Relaxed structures from a DFT study of an O vacancy near the interface of amorphous SiO2 on amorphous InGaZnO4

They can include metastable forms and reference structures, such as a clean host or a free molecule. Learned potentials proposed many of the starting structures, and made any amorphous part.

A periodic cell (Ga40In40O299Si70Zn40, charge +2), relaxed in HSE06:
489
Lattice="11 11 0 -11 11 0 0 0 26.3236" pbc="T T T"
O -4.124 4.558 0.007
O -6.249 10.319 0.01
Si -1.7 10.085 0.093
Si 9.32 10.102 0.083
O 4.749 10.3 0.052
O -3.388 9.97 0.196
O 7.629 9.974 0.196
O -1.246 11.549 0.424
O 9.765 11.569 0.41
O -4.293 12.892 0.41
O 6.708 12.901 0.415
O 1.55 7.49 0.519
O 1.558 18.494 0.541
Zn 0.428 5.808 0.583
Zn -2.17 13.145 0.578
Zn 8.83 13.161 0.552
O -6.352 14.754 0.57
O 4.649 14.77 0.562
Zn 0.449 16.803 0.553
O 2.136 2.502 0.728
Ga -4.747 11.155 0.73
Ga 6.271 11.162 0.721
O 2.173 13.516 0.722
O -8.862 10.446 0.839
O 2.111 10.451 0.817
In -5.613 5.804 0.92
In 5.401 5.793 0.904
O -1.477 6.046 1.004
O -1.456 17.045 0.965
O -4.35 7.453 1.113
O 6.646 7.455 1.107
O -0.973 20.064 1.14
O -1.011 9.046 1.163
In -2.36 18.617 1.804
In -2.39 7.605 1.874
Ga 0.908 8.743 1.889
Ga 0.909 19.739 1.915
Zn 2.991 3.864 1.957
Zn 2.985 14.886 1.98
O -1.953 3.196 2.167
O 1.037 4.739 2.202
In -9.116 12.01 2.206
In 1.88 12.029 2.183
O -1.97 14.235 2.159
O 1.033 15.745 2.186
O -5 10.774 2.491
O 6.024 10.81 2.487
O 4.288 5.407 2.656
Zn 4.581 9.417 2.684
O 4.292 16.425 2.683
O 2.697 8.487 2.829
Zn -6.432 9.394 2.754
Ga -0.342 14.632 2.849
Ga -0.331 3.614 2.856
O -8.32 8.47 2.872
O -0.039 7.513 3.092
O 0.716 10.268 3.127
O -0.064 18.519 3.109
O 0.715 21.278 3.145
O -5.045 13.805 3.203
O 5.969 13.848 3.218
O 3.485 10.966 3.332
O 0.416 13.029 3.29
O 0.453 2.036 3.373
O -7.532 10.931 3.411
O -7.875 13.514 3.425
Zn -3.177 13.512 3.427
Zn 7.831 13.494 3.442
O 3.108 13.554 3.456
O 8.148 8.586 3.554
Zn 3.641 6.994 3.691
O -2.869 8.548 3.665
Zn -3.622 10.31 3.843
Zn 7.391 10.317 3.836
Ga -5.486 15.485 3.772
Ga 5.5 15.514 3.814
O -4.001 16.562 3.81
Zn 3.627 17.998 3.778
Zn 0.774 5.918 3.878
Zn 0.776 16.927 3.852
O -4.048 5.629 3.975
In 5.014 12.205 4.034
Ga 2.225 9.874 4.132
In -6.014 12.202 4.058
O 5.108 8.226 4.233
Ga -8.809 9.842 4.189
O -2.486 11.863 4.222
O -5.908 8.234 4.315
O 8.509 11.861 4.257
O -0.725 4.572 4.454
O -0.687 15.559 4.484
Zn 6.81 7.391 4.587
In -0.397 11.641 4.615
In -0.405 0.617 4.654
In -1.065 8.194 4.765
In -1.134 19.162 4.785
O 2.394 6.207 4.949
Zn -4.189 7.422 4.873
O 2.349 17.161 4.961
Ga -8.538 13.205 5.131
Ga 2.532 13.211 5.177
O -4.841 10.911 5.296
O 6.146 10.868 5.287
In -2.657 4.937 5.395
O 1.687 11.576 5.39
O -6.26 15.605 5.436
In -2.645 15.989 5.361
O -9.329 11.561 5.465
O 4.697 15.557 5.473
O -3.746 14.209 5.609
O 7.25 14.154 5.637
O 2.629 9.075 5.701
O -0.602 9.899 5.731
O -0.674 20.874 5.734
O -8.474 9.019 5.755
O -2.602 18.016 5.75
O -2.395 6.951 5.852
O 4.21 12.831 5.932
O -6.863 12.861 5.946
Zn -5.963 9.347 6.008
Zn 5.05 9.295 5.983
O 1.75 3.627 6.068
O 0.196 7.079 6.106
Zn -0.189 3.672 6.212
Ga 3.083 4.954 6.24
O 0.082 18.051 6.163
O -0.941 1.879 6.302
In -3.097 12.282 6.315
O -0.908 12.888 6.274
O 1.829 14.559 6.264
Zn -0.174 14.692 6.28
Ga 3.091 15.982 6.295
Ga 1.927 7.549 6.433
In 7.884 12.21 6.374
Ga 1.809 18.522 6.534
Ga -5.411 14.548 6.76
Ga 5.604 14.514 6.755
O -4.774 7.989 6.978
O 6.022 7.941 7.11
In 1.945 10.531 7.234
O -1.548 4.787 7.285
In -9.016 10.506 7.308
O -1.609 15.84 7.28
O 3.098 6.461 7.432
Ga -1.047 6.662 7.438
O 2.905 17.37 7.465
Zn -1.046 9.904 7.614
O 4.209 10.086 7.634
O -6.826 10.186 7.582
O 8.003 10.501 7.629
O -2.95 10.623 7.611
O 6.089 12.823 7.617
O -4.926 12.863 7.596
Ga -1.004 17.63 7.611
Zn -1.085 20.876 7.627
O -4.431 4.919 7.673
Ga 4.487 11.916 7.686
Ga -6.54 11.998 7.673
O -4.509 15.904 7.738
O 3.856 3.988 7.759
Ga -3.504 8.885 7.944
O 3.97 14.897 7.92
Ga 7.409 8.75 7.963
Zn 5.199 6.431 8.062
O 1.575 8.669 8.152
O 2.73 12.243 8.214
O 1.543 19.635 8.239
Zn -0.598 1.731 8.292
O -1.797 8.169 8.254
Zn -0.636 12.701 8.301
O -1.861 19.122 8.281
Zn -5.302 6.632 8.393
O -10.726 11.008 8.414
O 8.486 13.235 8.445
O -2.516 13.251 8.369
O 0.273 11.002 8.468
O -8.222 12.331 8.476
Ga 2.392 14.01 8.485
Ga 2.511 3.142 8.638
Ga -3.054 4.027 8.581
Ga -3.084 15.042 8.6
O 0.34 6.162 8.73
O 0.563 14.264 8.755
O 0.664 3.272 8.877
O 0.329 17.175 8.866
In 2.124 7.064 9.337
Ga -4.089 12.36 9.273
Ga 6.799 12.466 9.368
In 2.279 17.976 9.42
O -6.662 7.624 9.491
Ga -0.255 4.702 9.641
O -4.157 9.013 9.67
O 6.761 8.957 9.72
In 4.705 9.496 9.718
O 5.036 11.638 9.695
O -5.906 11.667 9.706
Ga -0.22 15.655 9.697
O 4.208 7.259 9.77
In -6.231 9.586 9.788
Zn 4.811 15.095 9.835
O -2.081 4.922 9.901
O 6.605 14.29 9.914
O -2.057 15.849 9.937
Zn 0.937 9.695 9.991
O -4.243 14.158 9.967
Zn 0.895 20.628 9.982
O 3.127 13.994 10.279
O -4.748 6.086 10.437
O -7.648 14.292 10.421
O 3.444 16.556 10.596
O 2.876 10.065 10.743
O -3.264 11.569 10.727
O -8.143 10.15 10.784
O 10.287 10.394 10.813
O 7.651 11.747 10.825
In 8.306 9.763 10.86
In -7.771 12.156 10.854
O -4.737 16.734 10.91
In -2.602 9.537 10.954
O -0.642 10.239 10.96
In 3.23 12.082 11.012
Zn -5.763 14.912 10.955
O 1.392 7.967 11.092
O 1.395 19.014 11.127
Ga -3.092 5.858 11.197
O 0.495 5 11.315
Ga -6.248 6.707 11.33
O -1.25 2.566 11.409
O -1.126 13.378 11.441
O 0.492 15.92 11.378
Ga -2.956 16.656 11.387
Ga 4.944 6.833 11.482
Zn 2.333 15.245 11.54
Zn 1.953 3.77 11.651
O -2.053 7.306 11.661
In -3.142 13.437 11.668
Ga -0.406 0.967 11.766
O 1.318 1.739 11.844
In 7.709 13.679 11.769
O -1.98 18.133 11.775
Ga -0.318 11.797 11.914
O -6.248 8.477 12.036
O 1.366 12.502 12.03
O 4.822 8.581 12.078
In 0.142 6.928 12.389
O 5.725 13.524 12.368
O -5.159 13.565 12.37
In 0.186 17.875 12.383
O -3.36 4.645 12.566
O 4.186 5.597 12.616
Zn -0.614 14.847 12.648
Zn -0.625 3.916 12.653
In -8.304 8.949 12.726
O -2.953 15.312 12.681
In 2.713 8.892 12.784
O 7.644 9.531 12.806
O -3.398 9.45 12.887
O -7.375 12.304 12.98
O 3.664 12.094 13.089
O 4.594 16.716 13.088
O 9.989 11.125 13.357
O 2.229 17.876 13.401
O 2.275 4.114 13.513
O 2.096 6.876 13.457
Ga -5.24 9.166 13.502
O -1.062 11.049 13.505
O -5.077 11.123 13.492
Si -5.853 12.549 13.487
O 2.495 15.175 13.469
Zn -2.417 18.957 13.521
Zn -2.499 7.843 13.591
Ga 5.811 9.285 13.557
Si 5.152 12.557 13.566
O -0.512 19.46 13.646
O -0.813 5.547 13.665
O -0.623 8.378 13.73
O -9.588 10.289 13.734
O 6.004 11.175 13.695
Zn 7.981 11.247 13.736
O -0.638 16.507 13.745
Si 3.013 5.552 13.786
O 1.364 10.088 13.77
Zn -3.095 11.113 13.89
In 5.991 15.236 13.902
Si 3.147 16.628 13.912
In 1.856 1.949 14.016
In 1.976 13.09 14.001
O 8.233 13.142 14.002
O -0.152 2.687 14.108
Si -0.125 20.957 14.107
Si -0.159 9.85 14.2
O -2.754 13.027 14.213
O -0.108 13.693 14.16
O 6.696 7.803 14.346
O -4.38 7.732 14.423
In -4.175 14.701 14.397
O 4.116 9.238 14.509
O -6.903 9.25 14.489
O -5.672 13.38 14.826
O 5.123 13.566 14.792
Si -1.524 2.562 14.977
Si -1.412 13.497 15.065
Si -1.244 5.478 15.225
Si -1.206 16.46 15.237
O 3.519 5.597 15.327
O -2.353 6.661 15.441
O -4.662 16.351 15.351
O -2.338 17.629 15.395
O -1.885 4.037 15.548
O -4.617 5.283 15.549
O -1.937 15.005 15.52
O 3.43 16.643 15.501
Si -3.987 17.76 15.554
Si -4.004 6.723 15.65
O -0.639 21.07 15.653
O -0.599 9.993 15.769
O -8.866 12.985 15.969
O 2.095 13.018 15.976
O 0.042 5.721 16.134
Si -6.894 9.699 16.065
Si 4.069 9.708 16.082
O -1.263 1.561 16.208
O -5.554 10.595 16.233
O 0.014 16.651 16.229
O 5.402 10.593 16.283
O -1.148 12.534 16.312
O -8.203 10.515 16.503
O 2.758 10.536 16.487
O -3.055 10.817 16.455
O 7.91 10.789 16.479
Si 9.515 11.023 16.647
Si -1.443 10.985 16.715
Si 3.644 5.101 16.875
O 6.641 7.4 16.975
O -6.542 14.724 16.983
Si 3.599 16.121 17.032
O -4.329 7.389 17.075
O -6.73 8.467 17.073
O 4.215 8.467 17.085
Si -8.498 11.987 17.149
Si 2.469 12.007 17.143
O 4.402 14.747 17.085
Si -4.46 11.194 17.242
Si 6.522 11.192 17.26
O -4.654 12.793 17.407
O 6.308 12.784 17.416
O 2.146 4.947 17.489
Si 0.636 5.503 17.609
O 2.107 15.952 17.656
Si 0.593 16.499 17.713
O 4.485 6.095 17.848
Si 5.263 7.497 17.831
Si -5.725 7.502 17.888
Si -6.018 13.54 17.926
O -7.181 12.425 17.998
O 3.782 12.424 18.011
Si 4.96 13.53 17.959
O 4.453 17.127 17.973
O -1.073 10.731 18.248
O 9.967 10.749 18.157
O -9.691 11.901 18.226
O 1.264 11.902 18.213
O 0.624 6.975 18.282
O 0.563 17.995 18.327
O -0.321 4.517 18.47
O -0.392 15.522 18.544
O -4.521 10.523 18.706
O 6.479 10.522 18.728
Si -0.05 0.694 19.042
Si -0.055 11.689 19.089
O -0.887 2.058 19.254
O -5.259 8.085 19.329
O 5.754 8.06 19.275
O -0.9 13.047 19.325
O -5.644 14.128 19.387
O 5.348 14.089 19.432
O 2.627 8.063 19.627
O 2.602 19.121 19.618
Si -0.619 3.562 19.741
Si 1.174 7.359 19.735
Si -0.651 14.554 19.81
Si 1.168 18.383 19.759
Si -5.124 9.611 19.894
Si 5.873 9.578 19.884
O 4.348 9.932 20.308
O -6.648 9.975 20.317
O 3.128 4.009 20.434
O 0.191 8.391 20.494
O -10.72 11.02 20.457
O 0.324 11.023 20.494
O 3.114 14.971 20.469
O 0.183 19.388 20.545
O 1.331 6.005 20.585
O 1.373 17.017 20.579
O 0.674 3.487 20.694
O -1.86 4.099 20.656
O 0.653 14.511 20.742
Si 4.699 14.842 20.686
Si -6.293 14.85 20.662
O -1.899 15.087 20.71
O 5.269 5.356 20.872
Si -7.658 8.846 20.87
Si 3.351 8.802 20.876
O 5.232 16.363 20.87
Si 1.781 4.556 21.105
Si 1.782 15.566 21.126
O 6.717 9.745 21.241
O -4.263 9.784 21.235
Si 0.637 9.701 21.35
Si 0.625 20.731 21.348
O -8.801 9.611 21.716
O 2.205 9.554 21.727
O -6.944 7.68 21.751
O 4.082 7.654 21.764
O -6.026 13.987 21.998
O 4.979 14.011 22.037
Si -5.994 6.414 22.074
Si 5.03 6.39 22.088
Si -2.167 3.968 22.24
Si -2.18 14.952 22.296
O 6.495 6.935 22.441
O -4.527 6.96 22.414
O 7.559 14.024 22.504
O -3.468 14.035 22.562
O 1.935 4.701 22.698
O -0.15 9.783 22.735
O 1.921 15.733 22.716
O -0.155 20.828 22.735
O -2.104 8.038 22.831
Si -4.224 10.363 22.765
Si 6.761 10.357 22.758
O -2.084 19.033 22.833
O -4.915 11.819 22.864
O 6.091 11.826 22.859
O -0.837 3.442 22.989
O -2.463 5.414 22.957
O 8.344 10.598 23.049
Si -4.898 13.414 22.993
Si 6.135 13.424 22.989
O -0.846 14.399 23.012
O -2.441 16.402 23.03
O -2.642 10.609 23.061
Si -3.144 6.874 23.195
Si -3.122 17.875 23.224
O 4.378 5.55 23.34
O 4.367 16.586 23.34
Si -1.562 9.466 23.399
Si 9.438 9.475 23.392
O -4.867 9.361 23.831
O 6.113 9.371 23.838
Si 2.925 5.056 23.904
Si 2.928 16.068 23.913
O -5.252 13.856 24.515
O 5.814 13.885 24.515
Si -0.446 3.467 24.56
Si -0.426 14.436 24.577
O 2.367 6.346 24.725
O 0.716 2.38 24.825
O 2.958 3.701 24.807
O -3.416 6.904 24.805
O 0.745 13.357 24.83
O 2.982 14.695 24.788
O 2.368 17.338 24.764
O -3.393 17.927 24.83
O -1.336 9.418 24.989
O -1.332 20.431 24.979
O -8.188 9.091 25.089
O 2.826 9.088 25.085
O -8.049 11.925 25.121
O 2.99 11.924 25.127
O -0.125 4.953 25.169
O -0.102 15.928 25.16
O -1.882 3.2 25.302
O -1.858 14.175 25.329
Si 2.222 2.373 25.431
Si 2.255 13.373 25.427
In -2.308 5.282 25.642
In -4.804 8.447 25.619
In 6.192 8.448 25.619
In -2.299 16.255 25.625
Si 2.75 7.576 25.708
Si 2.751 18.585 25.726
Si -7.854 10.485 25.892
Si 3.15 10.479 25.895
Si -5.063 14.203 26.079
Si 5.952 14.222 26.087
O -6.693 7.299 26.199
O 4.302 7.281 26.188
O -4.137 15.546 26.28

A periodic cell (Ga40In40O299Si70Zn40, charge +1, net moment 1 μB), relaxed in HSE06:
489
Lattice="11 11 0 -11 11 0 0 0 26.3236" pbc="T T T"
O -4.127 4.557 -0.001
O 4.746 10.31 0.039
Si -1.699 10.081 0.087
Si 9.313 10.098 0.082
O -3.387 9.972 0.189
O 7.622 9.976 0.183
O -1.244 11.549 0.397
O 9.756 11.567 0.401
O -4.291 12.897 0.408
O 6.707 12.901 0.416
O 1.547 7.493 0.522
O 1.556 18.506 0.536
Zn 0.432 5.804 0.575
Zn -2.165 13.143 0.573
Zn 8.83 13.162 0.567
O -6.357 14.761 0.566
O 4.647 14.771 0.56
Zn 0.448 16.817 0.557
O 2.141 2.508 0.723
Ga -4.744 11.16 0.728
Ga 6.266 11.162 0.72
O 2.177 13.517 0.723
O -8.848 10.46 0.834
O 2.116 10.458 0.823
In -5.614 5.803 0.923
In 5.39 5.801 0.911
O -1.471 6.047 0.992
O -1.456 17.058 0.973
O -4.342 7.444 1.104
O 6.646 7.455 1.101
O -0.988 20.063 1.147
O -1.012 9.05 1.163
In -2.37 18.615 1.831
In -2.382 7.597 1.877
Ga 0.902 8.734 1.905
Ga 0.911 19.739 1.923
Zn 2.986 3.871 1.969
Zn 2.981 14.888 1.99
O -1.969 14.258 2.134
O -1.967 3.215 2.167
O 1.034 4.742 2.193
In -9.106 12.017 2.207
In 1.89 12.03 2.189
O 1.041 15.751 2.175
O -4.996 10.775 2.485
O 6.019 10.804 2.483
O 4.283 5.416 2.658
Zn 4.579 9.412 2.701
O 4.291 16.425 2.682
O 2.684 8.485 2.84
Zn -6.428 9.4 2.759
Ga -0.339 14.638 2.831
Ga -0.337 3.621 2.853
O -8.317 8.477 2.87
O -0.062 7.51 3.093
O -10.277 10.28 3.136
O 0.703 10.255 3.146
O -0.061 18.518 3.102
O -5.057 13.819 3.179
O 5.959 13.851 3.206
O 0.434 2.031 3.339
O 3.482 10.958 3.348
O 0.404 13.024 3.259
O -7.52 10.937 3.412
O -7.886 13.514 3.422
Zn -3.184 13.548 3.408
O 3.094 13.54 3.458
Zn 7.824 13.505 3.451
O 8.14 8.582 3.58
Zn 3.627 6.995 3.721
O -2.882 8.541 3.65
Zn -3.599 10.316 3.823
Zn 7.396 10.323 3.834
Ga -5.474 15.5 3.767
Ga 5.502 15.516 3.816
O -4 16.593 3.82
Zn 3.631 18.005 3.777
Zn 0.77 5.921 3.878
Zn 0.783 16.929 3.857
O -4.049 5.635 3.968
In 5.012 12.21 4.035
In -6 12.209 4.064
O 5.098 8.228 4.24
Ga -8.805 9.857 4.191
Ga 2.218 9.872 4.15
O -2.495 11.895 4.175
O 8.513 11.868 4.246
O -5.907 8.24 4.314
O -0.719 4.579 4.452
O -0.679 15.569 4.458
In -0.402 0.63 4.648
In -0.408 11.646 4.593
Zn 6.806 7.402 4.671
In -1.078 8.207 4.768
In -1.117 19.169 4.783
Zn -4.19 7.431 4.873
O 2.368 6.201 4.953
O 2.361 17.16 4.952
Ga -8.524 13.206 5.142
Ga 2.518 13.187 5.185
O -4.806 10.91 5.287
O 6.153 10.883 5.276
In -2.653 4.941 5.384
O 1.662 11.553 5.404
O -6.252 15.597 5.422
In -2.632 15.99 5.355
O -9.331 11.563 5.453
O 4.697 15.551 5.471
O -3.732 14.218 5.564
O 7.248 14.16 5.617
O 2.578 9.067 5.723
O -0.866 9.965 5.722
O -0.652 20.881 5.72
O -8.453 9.028 5.75
O -2.553 18.007 5.767
O -2.405 6.954 5.85
O -6.863 12.835 5.94
O 4.197 12.817 5.928
Zn 5.066 9.314 5.973
Zn -5.971 9.367 6.002
O 1.754 3.632 6.057
O 0.182 7.156 6.136
O 0.111 18.057 6.15
Zn -0.182 3.689 6.231
Ga 3.096 4.953 6.231
O -0.903 12.903 6.234
O 1.827 14.56 6.238
O -0.935 1.892 6.294
In -3.091 12.289 6.274
Zn -0.163 14.706 6.257
Ga 3.087 15.978 6.29
In 7.898 12.226 6.371
Ga 1.926 7.542 6.51
Ga 1.829 18.538 6.539
Ga 5.607 14.526 6.759
Ga -5.399 14.558 6.76
O 6.088 7.939 7.024
O -4.788 8.011 6.981
O -1.573 4.792 7.27
In -8.992 10.528 7.309
In 1.979 10.496 7.274
O -1.576 15.833 7.26
O 3.163 6.455 7.397
Ga -1.086 6.694 7.442
O 2.922 17.373 7.458
Zn -1.104 9.948 7.634
O 4.228 10.09 7.609
O -6.827 10.207 7.574
O 8.032 10.509 7.597
O 6.093 12.837 7.603
O -4.899 12.881 7.556
Ga -0.995 17.63 7.584
Zn -1.056 20.885 7.615
O 3.883 3.967 7.739
O -4.437 4.928 7.673
Ga 4.497 11.918 7.682
Ga -6.516 12.021 7.714
O -4.473 15.911 7.716
O -3.089 10.728 7.766
Ga 7.44 8.759 7.932
O 3.971 14.899 7.921
Zn 5.228 6.46 8.034
Ga -3.56 8.923 7.98
O -1.847 8.229 8.238
O 1.672 8.615 8.242
O 2.74 12.238 8.219
O 1.559 19.645 8.234
Zn -0.586 1.746 8.292
Zn -0.581 12.71 8.254
O -2.457 13.248 8.329
O -1.831 19.132 8.264
Zn -5.318 6.637 8.39
O -10.709 11.023 8.404
O 0.275 10.983 8.427
O 8.487 13.236 8.432
O -8.212 12.362 8.493
Ga 2.418 14.004 8.513
Ga -3.048 4.032 8.57
Ga -3.073 15.012 8.586
Ga 2.521 3.188 8.66
O 0.245 6.224 8.737
O 0.593 14.262 8.757
O 0.656 3.299 8.857
O 0.337 17.173 8.852
Ga -3.97 12.22 9.169
In 2.181 6.887 9.414
Ga 6.802 12.471 9.362
In 2.276 17.972 9.417
O -6.671 7.625 9.495
Ga -0.256 4.732 9.638
O 4.331 7.305 9.728
O -4.177 8.964 9.714
O 6.795 8.974 9.679
In 4.717 9.481 9.71
O 5.052 11.631 9.674
O -5.862 11.65 9.665
Ga -0.211 15.652 9.684
In -6.236 9.588 9.799
Zn 4.826 15.109 9.849
O -2.093 4.911 9.909
O -4.205 14.081 9.908
O 6.61 14.289 9.908
O -2.048 15.838 9.912
Zn 0.974 9.586 9.983
Zn 0.909 20.628 9.979
O 3.155 13.988 10.295
O -4.77 6.058 10.439
O -7.597 14.275 10.43
O 3.429 16.555 10.602
O -3.219 11.51 10.716
In 8.324 9.781 10.821
O 2.904 10.063 10.752
O -8.137 10.153 10.784
O 10.307 10.403 10.804
O 7.656 11.757 10.819
O -0.606 10.196 10.924
In -7.785 12.164 10.851
Zn -5.71 14.86 10.864
O -4.725 16.674 10.941
In -2.57 9.476 10.956
In 3.251 12.07 11.02
O 1.434 7.953 11.144
O 1.397 19.008 11.126
Ga -3.104 5.852 11.195
O 0.465 5.003 11.334
Ga -6.259 6.702 11.332
O -1.249 2.555 11.415
O -1.104 13.347 11.41
O 0.485 15.904 11.373
Ga -2.936 16.625 11.377
Ga 4.961 6.821 11.461
Zn 2.325 15.232 11.545
Zn 2.053 3.934 11.612
In -3.125 13.396 11.601
O -2.067 7.303 11.659
Ga -0.378 0.972 11.767
O 1.33 1.761 11.849
In 7.717 13.69 11.762
O -1.969 18.101 11.777
Ga -0.295 11.763 11.866
O -6.253 8.467 12.046
O 1.38 12.486 12.02
O 4.847 8.569 12.084
In 0.16 6.923 12.416
O 5.734 13.518 12.371
O -5.118 13.564 12.365
In 0.188 17.859 12.381
Zn -0.594 3.903 12.649
O -3.373 4.65 12.571
Zn -0.643 14.826 12.638
O -2.885 15.261 12.649
O 4.19 5.664 12.663
In -8.302 8.932 12.727
In 2.723 8.885 12.78
O 7.65 9.531 12.76
O -3.396 9.434 12.885
O -7.356 12.316 12.97
O 3.678 12.093 13.102
O 4.592 16.707 13.093
O 10.01 11.12 13.354
O 2.228 17.862 13.404
O 2.288 4.154 13.509
O 2.076 6.897 13.531
Ga -5.232 9.162 13.503
Ga 5.824 9.284 13.547
O -1.048 11.037 13.467
O -5.07 11.118 13.479
Si -5.834 12.55 13.474
O 2.498 15.159 13.474
Zn -2.415 18.967 13.496
Zn -2.497 7.83 13.6
Si 5.168 12.553 13.573
O -0.516 19.449 13.64
O -0.83 5.543 13.671
O -0.628 8.376 13.734
O -9.577 10.252 13.734
O 6.022 11.171 13.7
Zn 8 11.246 13.68
O -0.621 16.492 13.75
Si 3.023 5.593 13.821
O 1.374 10.087 13.784
Zn -3.076 11.118 13.824
In 5.994 15.235 13.907
Si 3.144 16.613 13.914
In 1.883 2.019 13.986
In 1.968 13.065 13.993
O 8.244 13.134 13.996
O -0.142 2.698 14.122
Si -0.115 20.943 14.102
Si -0.153 9.849 14.191
O -2.744 13.006 14.229
O -0.106 13.681 14.157
In -4.154 14.691 14.345
O -4.374 7.725 14.433
O 6.752 7.861 14.394
O -6.89 9.245 14.496
O 4.131 9.24 14.511
O -5.657 13.384 14.814
O 5.15 13.56 14.802
Si -1.52 2.556 14.977
Si -1.404 13.485 15.069
Si -1.25 5.464 15.231
Si -1.189 16.446 15.239
O -4.648 16.366 15.257
O 3.52 5.607 15.366
O -2.314 17.612 15.42
O -2.351 6.651 15.467
O -1.926 14.995 15.522
O 3.426 16.634 15.505
O -1.894 4.025 15.558
O -4.623 5.283 15.561
Si -3.96 17.753 15.55
O -0.633 21.057 15.648
Si -4.002 6.719 15.662
O -0.606 9.998 15.756
O -8.838 12.996 15.944
O 2.113 12.996 15.971
O 0.045 5.695 16.135
Si -6.887 9.704 16.066
Si 4.087 9.7 16.082
O -1.258 1.551 16.206
O -5.546 10.598 16.238
O 0.038 16.628 16.228
O 5.408 10.602 16.292
O -1.135 12.53 16.324
O -8.196 10.521 16.5
O 2.773 10.515 16.509
O -3.046 10.808 16.495
O 7.92 10.776 16.499
Si 9.524 11.012 16.642
Si -1.436 10.982 16.721
Si 3.641 5.098 16.903
O 6.655 7.327 16.997
O -6.524 14.732 16.994
Si 3.605 16.116 17.035
O -4.33 7.39 17.085
O -6.73 8.475 17.082
O 4.252 8.454 17.076
Si -8.488 12 17.128
Si 2.487 11.995 17.144
O 4.415 14.746 17.091
Si -4.455 11.194 17.251
Si 6.533 11.191 17.266
O -4.644 12.795 17.414
O 6.326 12.785 17.428
O 2.142 4.925 17.513
Si 0.633 5.49 17.612
O 2.118 15.941 17.671
Si 0.604 16.488 17.714
Si 5.277 7.476 17.84
O 4.467 6.091 17.89
Si -5.728 7.506 17.892
Si -6.009 13.54 17.928
O -7.176 12.431 17.991
O 3.798 12.42 18.01
Si 4.974 13.527 17.96
O 4.452 17.13 17.975
O -1.041 10.717 18.248
O 9.988 10.741 18.151
O -9.687 11.929 18.201
O 1.287 11.905 18.224
O 0.622 6.968 18.276
O 0.568 17.985 18.326
O -0.331 4.515 18.478
O -0.383 15.514 18.547
O -4.539 10.531 18.719
O 6.483 10.523 18.737
Si -0.034 0.694 19.028
Si -0.036 11.683 19.088
O -0.883 2.049 19.26
O -5.267 8.087 19.337
O 5.767 8.056 19.279
O -0.888 13.036 19.325
O -5.642 14.118 19.397
O 5.352 14.085 19.438
O 2.626 8.067 19.616
O 2.599 19.117 19.625
Si -0.622 3.555 19.746
Si 1.176 7.358 19.726
Si -0.645 14.544 19.809
Si 1.164 18.379 19.759
Si -5.133 9.612 19.903
Si 5.878 9.574 19.885
O 4.352 9.926 20.309
O -6.656 9.972 20.335
O 3.128 4.003 20.441
O -10.686 11.018 20.439
O 0.192 8.388 20.489
O 0.337 11.021 20.499
O 3.114 14.974 20.468
O 0.177 19.387 20.541
O 1.338 6.005 20.578
O 1.366 17.016 20.585
O 0.671 3.49 20.699
O -1.867 4.084 20.658
O 0.655 14.507 20.749
Si -6.292 14.842 20.668
Si 4.697 14.839 20.687
O -1.898 15.074 20.704
O 5.275 5.345 20.878
Si -7.663 8.838 20.88
Si 3.352 8.796 20.87
O 5.234 16.359 20.873
Si 1.782 4.558 21.105
Si 1.782 15.566 21.128
O 6.719 9.742 21.245
O -4.265 9.785 21.24
Si 0.641 9.694 21.349
Si 0.624 20.73 21.343
O 2.208 9.542 21.728
O -8.809 9.592 21.731
O 4.08 7.643 21.754
O -6.947 7.671 21.758
O -6.028 13.979 22.005
O 4.971 14.009 22.041
Si -5.992 6.409 22.077
Si 5.031 6.386 22.088
Si -2.173 3.957 22.242
Si -2.18 14.953 22.291
O 6.493 6.938 22.438
O -4.524 6.958 22.409
O 7.551 14.018 22.509
O -3.467 14.036 22.561
O 1.932 4.712 22.697
O -0.147 9.774 22.733
O 1.926 15.737 22.717
O -0.172 20.844 22.719
O -2.1 8.03 22.823
Si -4.221 10.36 22.769
Si 6.752 10.354 22.761
O -2.087 19.038 22.831
O -4.908 11.819 22.877
O 6.078 11.822 22.855
O -0.844 3.43 22.991
O -2.465 5.407 22.953
Si -4.895 13.415 23
Si 6.126 13.419 22.992
O -0.846 14.406 23.011
O -2.439 16.407 23.009
O -2.637 10.601 23.061
O 8.331 10.601 23.065
Si -3.142 6.869 23.192
Si -3.122 17.875 23.218
O 4.377 5.552 23.342
O 4.373 16.582 23.346
Si -1.56 9.456 23.397
Si 9.432 9.479 23.393
O -4.863 9.353 23.83
O 6.099 9.365 23.835
Si 2.922 5.062 23.904
Si 2.93 16.072 23.916
O -5.247 13.865 24.518
O 5.806 13.876 24.517
Si -0.446 3.462 24.561
Si -0.431 14.449 24.577
O 2.364 6.353 24.725
O 0.72 2.378 24.821
O 2.956 3.706 24.802
O -3.413 6.9 24.8
O 0.741 13.37 24.834
O 2.98 14.7 24.791
O 2.371 17.347 24.761
O -3.392 17.922 24.824
O -1.337 9.402 24.986
O -1.326 20.429 24.978
O -8.182 9.098 25.084
O 2.816 9.095 25.086
O -8.041 11.932 25.111
O 2.979 11.928 25.121
O -0.124 4.951 25.159
O -0.108 15.941 25.161
O -1.879 3.196 25.31
O -1.864 14.185 25.326
Si 2.225 2.377 25.429
Si 2.251 13.378 25.43
In -2.309 5.277 25.641
In -4.801 8.447 25.622
In 6.192 8.447 25.618
In -2.303 16.261 25.642
Si 2.745 7.583 25.711
Si 2.753 18.594 25.725
Si -7.845 10.494 25.886
Si 3.147 10.486 25.895
Si -5.063 14.21 26.084
Si 5.949 14.22 26.089
O -6.693 7.303 26.201
O 4.298 7.289 26.187
O -6.239 10.326 26.318
O -4.14 15.554 26.29
